Relaxed structures: Fm-3m Li2S(110) on Pcca BiGaO3(001)

4 cells of Li2S(110) on 3 of BiGaO3(001), with [001] along [100]; the film is strained by −3.6% and −4.3% in the plane and +1.8% along its normal. The learned potential PET-MAD placed the film on the substrate, for up to three pairs of terminations. DFT then relaxed up to 6 Å on each side of the interface, with the rest of the substrate held and the rest of the film rigid, and the same atoms of each slab alone.

The interface (24 Bi, 24 Ga, 72 Li, 72 O and 36 S atoms), relaxed in r2SCAN+rVV10:
228
Lattice="0 5.4134 0 -15.4294 0 0 0 0 50.4" pbc="T T F"
O -12.032 3.028 6.598
O -6.889 3.028 6.598
O -1.746 3.028 6.598
Bi -10.56 4.145 7.608
Bi -5.417 4.145 7.608
Bi -0.274 4.145 7.608
Ga -12.72 2.04 7.939
Ga -7.577 2.04 7.939
Ga -2.434 2.04 7.939
O -14.514 2.176 8.256
O -9.371 2.176 8.256
O -4.228 2.176 8.256
O -11.798 0.543 8.528
O -6.655 0.543 8.528
O -1.512 0.543 8.528
O -11.81 3.261 9.224
O -6.667 3.261 9.224
O -1.524 3.261 9.224
O -14.548 4.848 9.719
O -9.405 4.848 9.719
O -4.262 4.848 9.719
Bi -10.368 1.34 10.026
Bi -5.225 1.34 10.026
Bi -0.081 1.34 10.026
Ga -12.977 4.161 10.369
Ga -7.834 4.161 10.369
Ga -2.691 4.161 10.369
O -13.55 2.678 11.383
O -8.406 2.678 11.383
O -3.263 2.678 11.383
O -12.117 5.403 11.442
O -6.973 5.403 11.442
O -1.83 5.403 11.442
Ga -12.858 1.353 12.495
Ga -7.715 1.353 12.495
Ga -2.572 1.353 12.495
Bi -10.286 4.06 12.76
Bi -5.143 4.06 12.76
Bi 0 4.06 12.76
O -14.242 0.512 13.381
O -9.099 0.512 13.381
O -3.956 0.512 13.381
O -11.473 2.194 13.381
O -6.33 2.194 13.381
O -1.187 2.194 13.381
O -14.242 3.219 14.389
O -9.099 3.219 14.389
O -3.956 3.219 14.389
O -11.473 4.901 14.389
O -6.33 4.901 14.389
O -1.187 4.901 14.389
Bi -10.286 1.353 15.01
Bi -5.143 1.353 15.01
Bi 0 1.353 15.01
Ga -12.858 4.06 15.275
Ga -7.715 4.06 15.275
Ga -2.572 4.06 15.275
O -13.576 0 16.355
O -8.432 0 16.355
O -3.289 0 16.355
O -12.14 2.707 16.355
O -6.997 2.707 16.355
O -1.854 2.707 16.355
Ga -12.858 1.353 17.434
Ga -7.715 1.353 17.434
Ga -2.572 1.353 17.434
Bi -10.286 4.06 17.699
Bi -5.143 4.06 17.699
Bi 0 4.06 17.699
O -11.473 0.512 18.32
O -6.33 0.512 18.32
O -1.187 0.512 18.32
O -14.242 2.194 18.32
O -9.099 2.194 18.32
O -3.956 2.194 18.32
O -11.473 3.219 19.328
O -6.33 3.219 19.328
O -1.187 3.219 19.328
O -14.242 4.901 19.328
O -9.099 4.901 19.328
O -3.956 4.901 19.328
Bi -10.286 1.353 19.949
Bi -5.143 1.353 19.949
Bi 0 1.353 19.949
Ga -12.858 4.06 20.214
Ga -7.715 4.06 20.214
Ga -2.572 4.06 20.214
O -13.67 2.71 21.238
O -8.489 2.684 21.211
O -3.265 2.672 21.295
O -12.172 5.37 21.337
O -7.005 5.394 21.273
O -1.947 5.319 21.471
Ga -12.769 1.48 22.26
Ga -7.59 1.462 22.265
Ga -2.494 1.455 22.468
Bi -10.183 4.095 22.533
Bi -4.973 4.168 22.593
O -5.99 2.229 22.736
O -11.194 2.216 22.855
Bi -0.252 4.152 22.984
O -0.928 2.149 23.146
O -8.723 0.554 23.416
O -13.81 0.622 23.549
O -3.594 0.553 23.66
O -8.763 3.231 24.084
O -3.762 3.29 24.17
O -13.941 3.351 24.296
O -11.101 4.815 24.328
O -6.137 4.946 24.264
Ga -12.864 4.804 24.649
Ga -7.89 4.742 24.68
Bi -5.17 1.575 24.911
O -1.11 4.734 24.913
Bi -10.068 1.559 24.971
Ga -2.967 4.66 25.156
Bi -14.83 1.662 25.304
O -8.549 0.31 26.079
O -13.128 0.44 26.144
O -4.012 0.289 26.263
Li -0.711 4.417 26.899
S -2.631 3.13 27.383
Li -8.331 1.53 27.521
Li -12.426 1.599 27.528
S -10.447 2.952 27.518
S -6.474 2.963 27.491
Li -8.518 4.394 27.481
Li -4.646 4.434 27.502
Li -12.41 4.499 27.498
S -14.294 3.056 27.63
Li -4.339 1.542 27.671
Li -0.835 2.023 28.12
Li -2.653 4.338 29.5
S -12.318 0.278 29.612
S -8.454 0.261 29.605
S -0.754 0.329 29.615
Li -10.374 1.643 29.565
Li -6.518 1.658 29.571
Li -10.388 4.297 29.586
Li -6.533 4.29 29.562
Li -14.277 4.372 29.649
S -4.599 0.274 29.663
Li -14.196 1.657 29.685
Li -2.731 1.625 29.773
Li -8.454 1.605 31.639
S -10.385 2.987 31.648
Li -8.455 4.366 31.648
Li -12.297 1.619 31.664
Li -4.629 1.621 31.686
Li -0.74 1.643 31.685
S -14.245 3.012 31.663
S -6.533 2.991 31.653
S -2.672 3.014 31.655
Li -12.299 4.37 31.658
Li -4.611 4.37 31.661
Li -0.759 4.395 31.663
S -12.316 0.291 33.705
S -8.459 0.291 33.705
S -4.601 0.291 33.705
S -0.744 0.291 33.705
Li -14.245 1.665 33.705
Li -10.387 1.665 33.705
Li -6.53 1.665 33.705
Li -2.673 1.665 33.705
Li -14.245 4.331 33.705
Li -10.388 4.331 33.705
Li -6.53 4.331 33.705
Li -2.673 4.331 33.705
Li -12.316 1.624 35.742
Li -8.459 1.624 35.742
Li -4.602 1.624 35.742
Li -0.744 1.624 35.742
S -14.245 2.998 35.742
S -10.388 2.998 35.742
S -6.53 2.998 35.742
S -2.673 2.998 35.742
Li -12.316 4.372 35.742
Li -8.459 4.372 35.742
Li -4.601 4.372 35.742
Li -0.744 4.372 35.742
S -12.316 0.291 37.778
S -8.459 0.291 37.778
S -4.601 0.291 37.778
S -0.744 0.291 37.778
Li -14.245 1.665 37.779
Li -10.387 1.665 37.779
Li -6.53 1.665 37.779
Li -2.673 1.665 37.779
Li -14.245 4.331 37.779
Li -10.388 4.331 37.779
Li -6.53 4.331 37.779
Li -2.673 4.331 37.779
Li -12.315 1.625 39.803
Li -8.458 1.625 39.803
Li -4.6 1.625 39.803
Li -0.743 1.625 39.803
S -14.244 2.998 39.789
S -10.386 2.998 39.789
S -6.529 2.998 39.789
S -2.672 2.998 39.789
Li -12.316 4.372 39.803
Li -8.459 4.372 39.803
Li -4.601 4.372 39.803
Li -0.744 4.372 39.803
Li -14.245 1.685 41.829
Li -10.387 1.685 41.829
Li -6.53 1.685 41.829
Li -2.673 1.685 41.829
Li -14.244 4.314 41.83
Li -10.387 4.314 41.83
Li -6.53 4.314 41.83
Li -2.672 4.314 41.83
S -12.316 0.292 41.856
S -8.458 0.292 41.856
S -4.601 0.292 41.856
S -0.744 0.292 41.856
Li -12.314 1.744 43.781
Li -8.457 1.744 43.781
Li -4.6 1.744 43.781
Li -0.742 1.744 43.781
Li -12.314 4.25 43.775
Li -8.457 4.25 43.775
Li -4.6 4.25 43.775
Li -0.742 4.25 43.775
S -14.242 2.999 43.86
S -10.384 2.999 43.86
S -6.527 2.999 43.86
S -2.67 2.999 43.86

The strained slab of Fm-3m Li2S(110) alone (72 Li and 36 S atoms), relaxed in r2SCAN+rVV10:
108
Lattice="0 5.4134 0 -15.4294 0 0 0 0 30.24" pbc="T T F"
S -14.243 2.984 6.981
S -10.386 2.984 6.981
S -6.529 2.983 6.981
S -2.671 2.983 6.981
Li -12.315 1.721 7.055
Li -8.457 1.721 7.056
Li -4.6 1.72 7.053
Li -0.742 1.721 7.056
Li -12.315 4.245 7.057
Li -8.457 4.245 7.057
Li -4.6 4.244 7.06
Li -0.743 4.245 7.057
S -12.315 0.277 8.985
S -8.458 0.277 8.985
S -4.6 0.277 8.986
S -0.743 0.277 8.985
Li -14.244 1.666 9.005
Li -10.387 1.666 9.005
Li -6.529 1.666 9.005
Li -2.672 1.666 9.005
Li -14.244 4.301 9.005
Li -10.386 4.301 9.006
Li -6.529 4.301 9.006
Li -2.671 4.301 9.005
Li -12.315 1.608 11.045
Li -8.458 1.608 11.046
Li -4.601 1.608 11.045
Li -0.744 1.608 11.045
Li -12.316 4.358 11.045
Li -8.458 4.358 11.044
Li -4.601 4.358 11.045
Li -0.744 4.358 11.045
S -14.244 2.983 11.055
S -10.387 2.983 11.055
S -6.53 2.983 11.055
S -2.672 2.983 11.055
S -12.316 0.276 13.082
S -8.459 0.276 13.082
S -4.601 0.276 13.082
S -0.744 0.276 13.082
Li -14.245 1.65 13.083
Li -10.387 1.65 13.083
Li -6.53 1.65 13.083
Li -2.673 1.65 13.083
Li -14.245 4.315 13.083
Li -10.388 4.315 13.083
Li -6.53 4.315 13.083
Li -2.673 4.315 13.083
Li -12.316 1.609 15.12
Li -8.459 1.609 15.12
Li -4.601 1.609 15.12
Li -0.744 1.609 15.12
S -14.245 2.983 15.119
S -10.387 2.983 15.119
S -6.53 2.983 15.119
S -2.673 2.983 15.119
Li -12.316 4.357 15.12
Li -8.459 4.357 15.12
Li -4.601 4.357 15.12
Li -0.744 4.357 15.12
S -12.316 0.276 17.156
S -8.459 0.276 17.156
S -4.601 0.276 17.156
S -0.744 0.276 17.156
Li -14.245 1.65 17.156
Li -10.387 1.65 17.156
Li -6.53 1.65 17.156
Li -2.673 1.65 17.156
Li -14.245 4.315 17.156
Li -10.388 4.315 17.156
Li -6.53 4.315 17.156
Li -2.673 4.315 17.156
Li -12.315 1.61 19.181
Li -8.458 1.61 19.181
Li -4.6 1.61 19.181
Li -0.743 1.61 19.181
S -14.244 2.983 19.167
S -10.386 2.983 19.167
S -6.529 2.983 19.167
S -2.672 2.983 19.167
Li -12.316 4.357 19.18
Li -8.458 4.357 19.18
Li -4.601 4.357 19.18
Li -0.744 4.357 19.18
S -12.316 0.277 21.233
S -8.458 0.277 21.233
S -4.601 0.277 21.233
S -0.743 0.277 21.233
Li -14.244 1.669 21.207
Li -10.387 1.669 21.207
Li -6.53 1.669 21.207
Li -2.672 1.669 21.207
Li -14.244 4.298 21.208
Li -10.387 4.298 21.208
Li -6.529 4.298 21.208
Li -2.672 4.298 21.208
Li -12.314 1.729 23.159
Li -8.457 1.729 23.159
Li -4.599 1.729 23.159
Li -0.742 1.729 23.159
S -14.242 2.983 23.238
S -10.384 2.983 23.238
S -6.527 2.983 23.238
S -2.669 2.983 23.238
Li -12.314 4.235 23.153
Li -8.457 4.235 23.153
Li -4.599 4.235 23.153
Li -0.742 4.235 23.153
